Relaxed point defects in RhGeTe (Pbca)

Each is one defect in a periodic cell, named by the atoms that it adds and removes. Nearby atoms may have rearranged, and its site needn't be the most stable one. Unless it was free, the lattice is the bulk crystal's, which may come from another functional.

Te in place of one Rh atom (Ge32Rh31Te33, charge +1), relaxed in r2SCAN:
96
Lattice="0 -12.846 0 0 -6.423 11.6115 -12.7806 -6.423 0" pbc="T T T"
Ge -11.761 -8.263 0.598
Ge -10.23 -17.527 0.783
Ge -11.802 -14.335 0.838
Ge -5.423 -14.328 0.808
Ge -10.561 -11.176 0.813
Ge -4.221 -11.1 0.802
Ge -5.416 -7.906 0.808
Ge -4.208 -4.705 0.799
Te -12.628 -18.611 1.07
Rh -9.581 -15.296 1.292
Rh -12.774 -12.12 1.291
Rh -6.394 -12.113 1.288
Rh -9.588 -8.961 1.278
Rh -3.249 -8.883 1.291
Rh -6.377 -5.701 1.286
Rh -3.26 -2.492 1.264
Te -7.126 -16.064 2.042
Te -8.836 -12.855 2.047
Te -7.131 -9.655 2.041
Te -2.469 -6.422 2.022
Te -0.773 -3.219 2.023
Te -2.645 -12.897 2.095
Te -0.815 -9.489 2.138
Te -8.819 -6.496 2.081
Te -10.344 -16.06 3.796
Te -3.96 -16.073 3.781
Te -12.036 -12.835 3.805
Te -5.673 -12.842 3.805
Te -10.335 -9.634 3.782
Te -3.96 -9.636 3.795
Te -5.647 -6.429 3.783
Te -12.021 -19.302 4.087
Rh -0.051 -15.358 4.502
Rh -6.415 -15.316 4.535
Rh -9.571 -12.098 4.537
Rh -6.417 -8.895 4.537
Rh -3.181 -5.696 4.52
Rh -9.551 -18.52 4.59
Rh -3.21 -12.099 4.562
Rh -0.048 -8.886 4.564
Ge -7.37 -17.536 5.002
Ge -8.599 -14.329 4.991
Ge -2.23 -14.34 4.989
Ge -7.394 -11.108 5.009
Ge -1.022 -11.097 5.028
Ge -8.59 -7.908 5.027
Ge -2.231 -7.913 4.999
Ge -1.001 -4.701 4.991
Ge -11.796 -20.96 6.618
Ge -4.195 -17.77 6.604
Ge -11.745 -14.583 6.612
Ge -5.4 -14.554 6.621
Ge -10.576 -11.338 6.617
Ge -4.187 -11.341 6.648
Ge -5.405 -8.134 6.625
Ge -10.565 -17.756 6.661
Rh -9.6 -19.986 7.115
Rh -12.757 -16.764 7.113
Rh -6.361 -16.773 7.086
Rh -9.597 -13.565 7.088
Rh -3.222 -13.57 7.094
Rh -12.755 -10.352 7.082
Rh -6.36 -10.352 7.09
Rh -3.229 -7.143 7.089
Te -7.13 -19.242 7.833
Te -8.822 -16.034 7.844
Te -2.461 -16.038 7.801
Te -7.128 -12.823 7.823
Te -0.75 -12.826 7.841
Te -8.819 -9.613 7.798
Te -2.455 -9.616 7.844
Te -0.751 -6.404 7.752
Te -11.997 -22.438 9.569
Te -10.33 -19.264 9.603
Te -3.96 -19.247 9.581
Te -12.02 -16.11 9.568
Te -5.648 -16.034 9.583
Te -10.306 -12.841 9.57
Te -3.944 -12.828 9.592
Te -5.638 -9.605 9.58
Rh -0.01 -7.184 10.217
Rh -9.505 -23.188 10.29
Rh -6.406 -19.976 10.323
Rh -9.547 -16.803 10.329
Rh -3.193 -16.773 10.286
Rh -6.405 -13.565 10.32
Rh -0.029 -13.578 10.342
Rh -3.179 -10.357 10.327
Ge -1.036 -17.784 10.412
Ge -8.573 -20.967 10.795
Ge -7.374 -17.775 10.804
Ge -8.568 -14.589 10.8
Ge -2.22 -14.565 10.81
Ge -7.342 -11.351 10.784
Ge -1.009 -11.373 10.808
Ge -2.228 -8.146 10.783

Te in place of one Rh atom (Ge32Rh31Te33, charge +3), relaxed in r2SCAN:
96
Lattice="0 -12.846 0 0 -6.423 11.6115 -12.7806 -6.423 0" pbc="T T T"
Ge -11.771 -8.278 0.636
Ge -10.206 -17.537 0.815
Ge -5.439 -14.356 0.789
Ge -11.796 -14.331 0.835
Ge -10.558 -11.18 0.816
Ge -4.24 -11.062 0.764
Ge -5.418 -7.898 0.797
Ge -4.217 -4.705 0.791
Te -12.695 -18.622 1.089
Rh -9.594 -15.307 1.305
Rh -12.772 -12.124 1.294
Rh -6.376 -12.126 1.282
Rh -9.585 -8.96 1.277
Rh -3.251 -8.88 1.282
Rh -6.389 -5.699 1.278
Rh -3.247 -2.484 1.262
Te -7.128 -16.07 2.042
Te -8.824 -12.858 2.047
Te -7.127 -9.659 2.038
Te -2.471 -6.421 2.016
Te -0.771 -3.238 2.039
Te -2.691 -12.912 2.069
Te -0.818 -9.463 2.142
Te -8.827 -6.511 2.099
Te -10.338 -16.064 3.809
Te -3.95 -16.071 3.785
Te -5.658 -12.851 3.801
Te -12.025 -12.843 3.805
Te -10.323 -9.646 3.787
Te -3.949 -9.63 3.786
Te -5.648 -6.427 3.778
Te -12.003 -19.319 4.096
Rh -6.406 -15.318 4.528
Rh -9.556 -12.11 4.532
Rh -3.164 -12.101 4.534
Rh -6.415 -8.892 4.532
Rh -3.175 -5.692 4.514
Rh -0.039 -2.523 4.511
Rh -9.546 -18.522 4.599
Rh -0.038 -8.88 4.575
Ge -7.363 -17.538 5.003
Ge -2.207 -14.352 5
Ge -8.586 -14.335 5.002
Ge -7.392 -11.099 5.002
Ge -0.987 -11.103 5.025
Ge -8.579 -7.907 5.038
Ge -2.223 -7.905 5.003
Ge -0.991 -4.713 4.997
Ge -11.789 -20.967 6.627
Ge -4.196 -17.77 6.602
Ge -11.746 -14.572 6.635
Ge -5.396 -14.553 6.616
Ge -10.578 -11.347 6.616
Ge -4.195 -11.346 6.62
Ge -5.408 -8.128 6.619
Ge -10.559 -17.757 6.673
Rh -9.591 -19.991 7.124
Rh -12.753 -16.761 7.123
Rh -6.358 -16.769 7.082
Rh -9.594 -13.563 7.094
Rh -3.216 -13.557 7.08
Rh -12.754 -10.359 7.089
Rh -6.369 -10.352 7.082
Rh -3.227 -7.14 7.089
Te -7.128 -19.238 7.83
Te -8.819 -16.033 7.846
Te -2.467 -16.029 7.788
Te -7.127 -12.823 7.817
Te -0.743 -12.822 7.845
Te -8.826 -9.62 7.816
Te -2.457 -9.617 7.829
Te -0.755 -6.396 7.781
Te -11.996 -22.426 9.563
Te -10.331 -19.258 9.606
Te -3.968 -19.245 9.574
Te -12.03 -16.092 9.591
Te -5.66 -16.028 9.575
Te -10.312 -12.845 9.575
Te -3.948 -12.826 9.573
Te -5.649 -9.607 9.569
Rh -9.535 -23.205 10.3
Rh -6.411 -19.983 10.319
Rh -9.552 -16.794 10.335
Rh -3.207 -16.759 10.267
Rh -6.408 -13.561 10.311
Rh -0.028 -13.574 10.343
Rh -3.19 -10.36 10.322
Rh -0.023 -7.165 10.282
Ge -1.046 -17.739 10.381
Ge -8.581 -20.971 10.799
Ge -7.377 -17.779 10.797
Ge -8.569 -14.582 10.796
Ge -2.227 -14.551 10.796
Ge -7.352 -11.351 10.774
Ge -1.022 -11.376 10.815
Ge -2.236 -8.152 10.756

Te in place of one Rh atom (Ge32Rh31Te33, charge +2, atomic moments summing to 0.8 μB), relaxed in r2SCAN:
96
Lattice="0 -12.846 0 0 -6.423 11.6115 -12.7806 -6.423 0" pbc="T T T"
Ge -11.764 -8.274 0.616
Ge -10.221 -17.537 0.801
Ge -11.805 -14.333 0.839
Ge -5.435 -14.345 0.797
Ge -10.557 -11.18 0.814
Ge -4.234 -11.071 0.777
Ge -5.415 -7.9 0.805
Ge -4.212 -4.704 0.795
Te -12.668 -18.628 1.07
Rh -9.593 -15.305 1.298
Rh -12.773 -12.119 1.292
Rh -6.382 -12.12 1.285
Rh -9.585 -8.963 1.278
Rh -3.247 -8.878 1.287
Rh -6.384 -5.698 1.284
Rh -3.253 -2.487 1.263
Te -7.131 -16.066 2.044
Te -8.828 -12.861 2.046
Te -7.127 -9.656 2.04
Te -2.469 -6.419 2.019
Te -0.772 -3.227 2.032
Te -2.68 -12.902 2.08
Te -0.812 -9.482 2.141
Te -8.824 -6.506 2.091
Te -10.341 -16.061 3.803
Te -3.952 -16.071 3.783
Te -12.032 -12.838 3.805
Te -5.667 -12.844 3.804
Te -10.331 -9.639 3.785
Te -3.954 -9.63 3.79
Te -5.647 -6.429 3.783
Te -12.01 -19.31 4.091
Rh -6.408 -15.317 4.532
Rh -9.564 -12.104 4.534
Rh -3.184 -12.097 4.548
Rh -6.416 -8.894 4.536
Rh -3.178 -5.694 4.517
Rh -0.046 -2.517 4.508
Rh -9.547 -18.522 4.596
Rh -0.041 -8.882 4.571
Ge -7.366 -17.537 5.003
Ge -8.59 -14.331 4.996
Ge -2.217 -14.344 4.994
Ge -7.394 -11.104 5.005
Ge -1.001 -11.099 5.029
Ge -8.584 -7.908 5.033
Ge -2.226 -7.909 5.001
Ge -0.995 -4.707 4.995
Ge -11.794 -20.963 6.622
Ge -4.196 -17.77 6.604
Ge -11.742 -14.579 6.624
Ge -5.398 -14.552 6.619
Ge -10.578 -11.343 6.616
Ge -4.192 -11.342 6.634
Ge -5.407 -8.131 6.623
Ge -10.562 -17.757 6.669
Rh -9.596 -19.99 7.12
Rh -12.754 -16.762 7.121
Rh -6.359 -16.77 7.085
Rh -9.593 -13.563 7.09
Rh -3.218 -13.56 7.085
Rh -12.756 -10.356 7.087
Rh -6.366 -10.352 7.086
Rh -3.228 -7.142 7.089
Te -7.13 -19.239 7.831
Te -8.821 -16.033 7.845
Te -2.466 -16.03 7.792
Te -7.126 -12.823 7.823
Te -0.746 -12.824 7.842
Te -8.825 -9.618 7.81
Te -2.455 -9.616 7.835
Te -0.752 -6.403 7.764
Te -11.997 -22.429 9.566
Te -10.331 -19.261 9.605
Te -3.964 -19.247 9.579
Te -12.021 -16.102 9.581
Te -5.653 -16.028 9.579
Te -10.308 -12.845 9.572
Te -3.946 -12.827 9.581
Te -5.643 -9.608 9.575
Rh -0.015 -7.177 10.245
Rh -9.524 -23.199 10.297
Rh -6.411 -19.981 10.32
Rh -9.547 -16.8 10.333
Rh -3.199 -16.765 10.273
Rh -6.407 -13.562 10.319
Rh -0.029 -13.575 10.342
Rh -3.184 -10.359 10.324
Ge -1.041 -17.762 10.384
Ge -8.579 -20.971 10.797
Ge -7.374 -17.777 10.8
Ge -8.568 -14.586 10.799
Ge -2.223 -14.557 10.802
Ge -1.015 -11.374 10.811
Ge -7.348 -11.35 10.781
Ge -2.23 -8.151 10.768

Te in place of one Rh atom (Ge32Rh31Te33, charge +4, atomic moments summing to 0.8 μB), relaxed in r2SCAN:
96
Lattice="0 -12.846 0 0 -6.423 11.6115 -12.7806 -6.423 0" pbc="T T T"
Ge -11.756 -8.303 0.635
Ge -10.195 -17.534 0.819
Ge -5.44 -14.358 0.785
Ge -11.771 -14.316 0.819
Ge -10.551 -11.184 0.815
Ge -4.246 -11.068 0.762
Ge -5.416 -7.898 0.798
Ge -4.22 -4.703 0.788
Te -12.694 -18.61 1.131
Rh -9.584 -15.303 1.303
Rh -12.769 -12.124 1.291
Rh -6.377 -12.129 1.282
Rh -9.575 -8.964 1.279
Rh -3.246 -8.894 1.276
Rh -6.387 -5.7 1.28
Rh -3.247 -2.488 1.268
Te -7.125 -16.072 2.042
Te -8.82 -12.858 2.05
Te -7.119 -9.663 2.038
Te -2.471 -6.42 2.016
Te -0.774 -3.247 2.048
Te -2.705 -12.916 2.071
Te -0.814 -9.429 2.13
Te -8.816 -6.514 2.092
Te -10.332 -16.059 3.801
Te -3.952 -16.075 3.787
Te -5.663 -12.852 3.803
Te -12.025 -12.843 3.805
Te -10.317 -9.652 3.787
Te -3.95 -9.632 3.784
Te -5.651 -6.427 3.78
Te -12 -19.338 4.106
Rh -6.407 -15.319 4.528
Rh -9.556 -12.113 4.534
Rh -3.17 -12.105 4.534
Rh -6.413 -8.894 4.53
Rh -3.178 -5.695 4.516
Rh -0.039 -2.52 4.518
Rh -9.551 -18.528 4.573
Rh -0.033 -8.883 4.564
Ge -7.369 -17.536 5.001
Ge -2.217 -14.357 5.004
Ge -8.582 -14.333 5.005
Ge -7.394 -11.1 5.006
Ge -1.011 -11.091 5.022
Ge -8.577 -7.91 5.03
Ge -2.224 -7.907 5.005
Ge -0.997 -4.719 5
Ge -11.788 -20.976 6.649
Ge -4.201 -17.774 6.604
Ge -11.74 -14.577 6.628
Ge -5.397 -14.553 6.617
Ge -10.577 -11.35 6.619
Ge -4.202 -11.349 6.622
Ge -5.406 -8.131 6.618
Ge -10.558 -17.754 6.663
Rh -9.592 -19.988 7.112
Rh -12.758 -16.767 7.11
Rh -6.364 -16.771 7.081
Rh -9.595 -13.566 7.096
Rh -3.219 -13.557 7.082
Rh -12.758 -10.36 7.091
Rh -6.372 -10.351 7.083
Rh -3.225 -7.142 7.093
Te -7.126 -19.239 7.825
Te -8.821 -16.034 7.844
Te -2.476 -16.027 7.789
Te -7.127 -12.823 7.821
Te -0.746 -12.823 7.843
Te -8.828 -9.617 7.815
Te -2.464 -9.621 7.831
Te -0.754 -6.404 7.793
Te -11.99 -22.42 9.564
Te -10.331 -19.25 9.598
Te -3.971 -19.245 9.576
Te -12.035 -16.08 9.587
Te -5.666 -16.027 9.57
Te -10.31 -12.839 9.582
Te -3.949 -12.823 9.575
Te -5.648 -9.603 9.568
Rh -9.534 -23.202 10.3
Rh -6.412 -19.981 10.316
Rh -9.552 -16.79 10.333
Rh -3.213 -16.755 10.273
Rh -6.405 -13.56 10.312
Rh -0.025 -13.569 10.337
Rh -3.187 -10.358 10.324
Rh -0.021 -7.146 10.316
Ge -1.054 -17.728 10.354
Ge -8.58 -20.967 10.794
Ge -7.38 -17.781 10.796
Ge -8.564 -14.581 10.796
Ge -2.226 -14.548 10.789
Ge -1.022 -11.373 10.816
Ge -7.348 -11.349 10.772
Ge -2.236 -8.147 10.767

Te in place of one Ge atom (Ge31Rh32Te33, charge +1, atomic moments summing to 0.9 μB), relaxed in r2SCAN:
96
Lattice="0 -12.846 0 0 -6.423 11.6115 -12.7806 -6.423 0" pbc="T T T"
Ge -10.577 -17.551 0.811
Ge -11.782 -14.333 0.794
Ge -5.402 -14.344 0.806
Ge -10.571 -11.133 0.816
Ge -4.19 -11.129 0.801
Ge -11.793 -7.92 0.821
Ge -5.406 -7.916 0.805
Ge -4.197 -4.705 0.81
Rh -12.765 -18.55 1.286
Rh -9.611 -15.336 1.278
Rh -12.763 -12.127 1.267
Rh -6.365 -12.132 1.281
Rh -9.614 -8.915 1.285
Rh -3.23 -8.913 1.272
Rh -6.374 -5.708 1.286
Rh -3.228 -2.493 1.281
Te -7.138 -16.079 2.023
Te -8.825 -12.869 2.016
Te -2.452 -12.868 2.014
Te -7.14 -9.658 2.022
Te -0.757 -9.652 1.992
Te -8.838 -6.443 2.02
Te -2.449 -6.442 2.009
Te -0.755 -3.231 2.021
Te -12.017 -12.816 3.708
Te -12.038 -19.274 3.784
Te -10.325 -16.064 3.763
Te -3.942 -16.062 3.773
Te -5.641 -12.859 3.774
Te -10.329 -9.637 3.774
Te -3.955 -9.649 3.758
Te -5.648 -6.433 3.777
Rh -0.063 -8.908 4.438
Rh -9.561 -18.538 4.525
Rh -6.41 -15.33 4.521
Rh -0.021 -15.329 4.522
Rh -9.546 -12.108 4.521
Rh -3.171 -12.116 4.518
Rh -6.412 -8.906 4.522
Rh -3.171 -5.693 4.514
Ge -7.377 -17.549 4.984
Ge -8.575 -14.327 4.981
Ge -2.204 -14.341 4.986
Ge -7.368 -11.123 4.983
Ge -0.998 -11.141 4.994
Ge -8.59 -7.914 4.989
Ge -2.251 -7.923 4.956
Ge -0.983 -4.703 4.974
Ge -11.779 -21.002 6.608
Ge -10.557 -17.804 6.628
Ge -4.186 -17.782 6.598
Ge -5.393 -14.581 6.609
Te -11.86 -14.541 6.616
Ge -4.188 -11.359 6.607
Ge -10.535 -11.319 6.609
Ge -5.401 -8.153 6.613
Rh -9.598 -20.011 7.087
Rh -12.762 -16.845 7.138
Rh -6.359 -16.795 7.076
Rh -9.554 -13.566 7.109
Rh -3.22 -13.576 7.079
Rh -12.748 -10.379 7.08
Rh -6.364 -10.368 7.08
Rh -3.213 -7.161 7.081
Te -7.126 -19.266 7.824
Te -2.456 -16.051 7.824
Te -0.747 -12.871 7.832
Te -7.118 -12.837 7.83
Te -8.824 -9.627 7.845
Te -2.461 -9.642 7.841
Te -8.808 -16.069 7.852
Te -0.834 -6.321 7.919
Te -12.025 -22.46 9.583
Te -10.329 -19.258 9.593
Te -3.953 -19.257 9.597
Te -5.64 -16.04 9.578
Te -10.323 -12.822 9.618
Te -3.954 -12.83 9.585
Te -5.646 -9.624 9.583
Te -12.03 -16.058 9.664
Rh -9.554 -23.204 10.333
Rh -6.41 -19.993 10.321
Rh -9.549 -16.789 10.338
Rh -3.169 -16.782 10.324
Rh -6.418 -13.568 10.324
Rh -0.024 -13.571 10.316
Rh -3.178 -10.364 10.329
Rh -0.029 -7.138 10.334
Ge -8.588 -20.992 10.802
Ge -7.371 -17.783 10.801
Ge -0.991 -17.759 10.819
Ge -8.587 -14.576 10.81
Ge -2.21 -14.567 10.791
Ge -7.381 -11.355 10.808
Ge -1.018 -11.374 10.804
Ge -2.211 -8.152 10.808

Te in place of one Ge atom (Ge63Rh64Te65, charge +2), relaxed in r2SCAN:
192
Lattice="-12.7806 0 11.6115 -12.7806 0 -11.6115 0 -12.846 11.6115" pbc="T T T"
Te -12.033 -0.02 -7.825
Rh -12.802 -2.489 -7.089
Ge -14.99 -1.501 -6.622
Ge -10.574 -4.935 -4.994
Ge -18.176 -1.721 -4.997
Ge -11.771 -1.733 -5.002
Rh -12.755 -3.936 -4.523
Rh -15.996 -0.725 -4.526
Rh -9.596 -0.731 -4.521
Te -13.519 -6.41 -3.791
Te -15.231 -3.199 -3.787
Te -8.836 -3.206 -3.788
Te -13.521 -0.007 -3.785
Te -12.035 -9.622 -2.021
Te -16.718 -6.405 -2.022
Te -10.325 -6.408 -2.025
Te -18.422 -3.196 -2.018
Te -12.032 -3.197 -2.022
Te -5.642 -3.197 -2.019
Rh -12.802 -7.148 -1.288
Rh -15.952 -3.934 -1.286
Rh -9.557 -3.936 -1.287
Rh -19.192 -0.724 -1.282
Rh -12.801 -0.728 -1.282
Rh -6.408 -0.725 -1.282
Ge -14.982 -8.144 -0.815
Ge -13.769 -4.93 -0.83
Ge -7.376 -4.931 -0.814
Ge -21.371 -1.712 -0.801
Ge -14.982 -1.725 -0.809
Ge -8.584 -1.725 -0.811
Ge -10.577 -11.128 0.805
Ge -18.181 -7.912 0.814
Ge -11.778 -7.91 0.795
Ge -16.972 -4.699 0.806
Ge -10.576 -4.701 0.8
Ge -4.187 -4.701 0.812
Ge -24.57 -1.489 0.815
Ge -18.181 -1.492 0.814
Ge -11.787 -1.495 0.814
Ge -5.398 -1.492 0.813
Rh -12.76 -12.118 1.289
Rh -15.999 -8.912 1.283
Rh -9.604 -8.91 1.28
Rh -19.148 -5.698 1.281
Rh -12.76 -5.696 1.263
Rh -6.365 -5.7 1.282
Rh -22.389 -2.485 1.287
Rh -15.998 -2.489 1.284
Rh -9.605 -2.491 1.28
Rh -3.216 -2.489 1.283
Te -13.526 -9.647 2.004
Te -15.236 -6.437 2.011
Te -8.836 -6.437 2.011
Te -19.915 -3.225 2.019
Te -13.524 -3.229 2.015
Te -7.131 -3.226 2.017
Te -21.623 -0.014 2.023
Te -15.234 -0.019 2.024
Te -8.84 -0.02 2.022
Te -2.456 -0.016 2.017
Te -12.034 -6.404 3.728
Te -16.735 -9.66 3.773
Te -10.311 -9.648 3.772
Te -18.432 -6.435 3.785
Te -5.642 -6.439 3.784
Te -23.107 -3.224 3.789
Te -16.719 -3.223 3.786
Te -10.324 -3.218 3.781
Te -3.938 -3.227 3.783
Te -18.426 -0.016 3.786
Te -12.035 -0.015 3.789
Te -5.653 -0.017 3.785
Rh -15.962 -12.128 4.521
Rh -9.563 -12.115 4.529
Rh -19.194 -8.909 4.52
Rh -12.821 -8.909 4.491
Rh -6.402 -8.917 4.516
Rh -22.343 -5.698 4.522
Rh -15.956 -5.698 4.52
Rh -9.549 -5.694 4.521
Rh -3.173 -5.698 4.523
Rh -19.192 -2.487 4.522
Rh -12.8 -2.492 4.523
Rh -6.41 -2.487 4.522
Ge -13.793 -11.165 4.981
Ge -7.373 -11.13 4.996
Ge -21.376 -7.913 4.99
Ge -15.034 -7.921 4.959
Ge -8.563 -7.901 4.969
Ge -20.165 -4.7 4.996
Ge -13.781 -4.694 4.989
Ge -7.371 -4.697 4.989
Ge -0.993 -4.703 4.997
Ge -21.371 -1.492 4.99
Ge -14.982 -1.49 4.99
Ge -8.59 -1.486 4.992
Ge -16.976 -11.366 6.616
Ge -10.55 -11.376 6.635
Ge -4.175 -11.356 6.621
Ge -5.376 -8.161 6.604
Ge -24.563 -8.146 6.614
Ge -18.181 -8.144 6.614
Ge -16.967 -4.93 6.611
Ge -10.531 -4.878 6.61
Ge -4.179 -4.929 6.617
Ge -18.172 -1.721 6.612
Ge -11.785 -1.714 6.612
Te -11.841 -8.096 6.652
Rh -19.146 -10.358 7.089
Rh -12.764 -10.387 7.112
Rh -6.356 -10.363 7.09
Rh -15.989 -7.153 7.088
Rh -22.383 -7.148 7.085
Rh -9.54 -7.119 7.1
Rh -3.214 -7.146 7.086
Rh -19.143 -3.937 7.088
Rh -12.75 -3.943 7.091
Rh -6.367 -3.935 7.09
Rh -15.991 -0.724 7.088
Rh -9.602 -0.723 7.088
Te -19.911 -12.829 7.826
Te -7.123 -12.838 7.827
Te -21.62 -9.62 7.824
Te -15.249 -9.634 7.839
Te -8.807 -9.628 7.841
Te -2.445 -9.62 7.824
Te -19.908 -6.409 7.823
Te -7.104 -6.41 7.825
Te -15.239 -3.19 7.823
Te -8.827 -3.182 7.839
Te -13.621 -6.304 7.919
Te -23.106 -12.829 9.591
Te -16.721 -12.835 9.592
Te -10.322 -12.837 9.594
Te -3.935 -12.832 9.59
Te -18.429 -9.622 9.594
Te -5.642 -9.623 9.597
Te -16.724 -6.408 9.603
Te -10.308 -6.392 9.617
Te -12.028 -3.189 9.598
Te -12.049 -9.648 9.659
Rh -22.341 -10.359 10.328
Rh -15.958 -10.363 10.335
Rh -9.559 -10.361 10.329
Rh -3.169 -10.358 10.328
Rh -19.192 -7.148 10.328
Rh -12.805 -7.146 10.33
Rh -6.413 -7.148 10.33
Rh -15.95 -3.933 10.331
Rh -9.555 -3.927 10.335
Rh -12.8 -0.719 10.333
Ge -20.161 -11.357 10.8
Ge -13.802 -11.386 10.823
Ge -7.375 -11.359 10.801
Ge -0.987 -11.356 10.794
Ge -21.371 -8.145 10.795
Ge -14.987 -8.147 10.812
Ge -8.583 -8.149 10.813
Ge -13.764 -4.906 10.828
Ge -7.373 -4.924 10.804
Ge -14.981 -1.716 10.804
Ge -16.972 -11.128 12.428
Ge -10.572 -11.133 12.431
Ge -4.189 -11.129 12.415
Ge -18.181 -7.916 12.425
Ge -11.792 -7.914 12.441
Ge -10.574 -4.699 12.43
Rh -19.15 -12.125 12.896
Rh -12.757 -12.131 12.9
Rh -6.368 -12.123 12.895
Rh -15.998 -8.913 12.897
Rh -9.609 -8.914 12.896
Rh -12.757 -5.701 12.896
Te -19.91 -9.651 13.627
Te -13.523 -9.654 13.634
Te -7.134 -9.649 13.628
Te -15.233 -6.439 13.633
Te -8.841 -6.439 13.632
Te -13.523 -3.223 13.634
Te -16.71 -9.651 15.397
Te -10.327 -9.65 15.4
Te -12.037 -6.437 15.401
Rh -15.951 -12.123 16.137
Rh -9.561 -12.122 16.136
Rh -12.801 -8.911 16.134
Ge -13.771 -11.125 16.61
Ge -7.386 -11.123 16.61
Ge -14.981 -7.912 16.603
Ge -10.572 -11.354 18.231
Rh -12.753 -10.359 18.7
Te -13.518 -12.831 19.438
